Relaxed structures: CdIn4Sb4S

In CdIn4Sb4S, every Sb atom was replaced by P, As or Bi. Each began in the structure of CdIn4Sb4S, and the atoms and the lattice relaxed within its symmetry.

CdIn4P4S (R3m), relaxed in r2SCAN:
{"group": "R3m", "cell": {"a": 4.172, "c": 51.193}, "sites": [["Cd", "3a", 0, 0, 0.9955], ["In", "3a", 0, 0, 0.1967], ["In", "3a", 0, 0, 0.397], ["In", "3a", 0, 0, 0.5967], ["In", "3a", 0, 0, 0.7967], ["P", "3a", 0, 0, 0.1464], ["P", "3a", 0, 0, 0.5464], ["P", "3a", 0, 0, 0.7464], ["P", "3a", 0, 0, 0.9464], ["S", "3a", 0, 0, 0.3481]]}

CdIn4As4S (R3m), relaxed in r2SCAN:
{"group": "R3m", "cell": {"a": 4.296, "c": 52.464}, "sites": [["As", "3a", 0, 0, 0.0525], ["As", "3a", 0, 0, 0.2547], ["As", "3a", 0, 0, 0.4532], ["As", "3a", 0, 0, 0.854], ["Cd", "3a", 0, 0, 0.0029], ["In", "3a", 0, 0, 0.204], ["In", "3a", 0, 0, 0.4025], ["In", "3a", 0, 0, 0.6045], ["In", "3a", 0, 0, 0.8032], ["S", "3a", 0, 0, 0.6524]]}

CdIn4As4S (R3m), relaxed in PBEsol:
{"group": "R3m", "cell": {"a": 4.278, "c": 52.186}, "sites": [["As", "3a", 0, 0, 0.146], ["As", "3a", 0, 0, 0.5469], ["As", "3a", 0, 0, 0.7451], ["As", "3a", 0, 0, 0.9478], ["Cd", "3a", 0, 0, 0.9974], ["In", "3a", 0, 0, 0.1968], ["In", "3a", 0, 0, 0.3953], ["In", "3a", 0, 0, 0.5977], ["In", "3a", 0, 0, 0.7959], ["S", "3a", 0, 0, 0.3472]]}

CdIn4Bi4S (R3m), relaxed in PBEsol:
{"group": "R3m", "cell": {"a": 4.665, "c": 56.242}, "sites": [["Bi", "3a", 0, 0, 0.1452], ["Bi", "3a", 0, 0, 0.5483], ["Bi", "3a", 0, 0, 0.7421], ["Bi", "3a", 0, 0, 0.9511], ["Cd", "3a", 0, 0, 0.0018], ["In", "3a", 0, 0, 0.1969], ["In", "3a", 0, 0, 0.3909], ["In", "3a", 0, 0, 0.6], ["In", "3a", 0, 0, 0.7938], ["S", "3a", 0, 0, 0.3462]]}

CdIn4As4S (R3m), held on the lattice of CdIn4Sb4S, relaxed in r2SCAN:
{"group": "R3m", "cell": {"a": 4.573, "c": 55.319}, "sites": [["As", "3a", 0, 0, 0.1459], ["As", "3a", 0, 0, 0.5467], ["As", "3a", 0, 0, 0.7452], ["As", "3a", 0, 0, 0.9474], ["Cd", "3a", 0, 0, 0.997], ["In", "3a", 0, 0, 0.1967], ["In", "3a", 0, 0, 0.3955], ["In", "3a", 0, 0, 0.5975], ["In", "3a", 0, 0, 0.796], ["S", "3a", 0, 0, 0.3483]]}

CdIn4As4S (R3m), held on the lattice of CdIn4Sb4S, relaxed in PBEsol:
{"group": "R3m", "cell": {"a": 4.544, "c": 54.972}, "sites": [["As", "3a", 0, 0, 0.0524], ["As", "3a", 0, 0, 0.255], ["As", "3a", 0, 0, 0.4532], ["As", "3a", 0, 0, 0.8541], ["Cd", "3a", 0, 0, 0.0029], ["In", "3a", 0, 0, 0.2041], ["In", "3a", 0, 0, 0.4023], ["In", "3a", 0, 0, 0.6047], ["In", "3a", 0, 0, 0.8032], ["S", "3a", 0, 0, 0.6521]]}
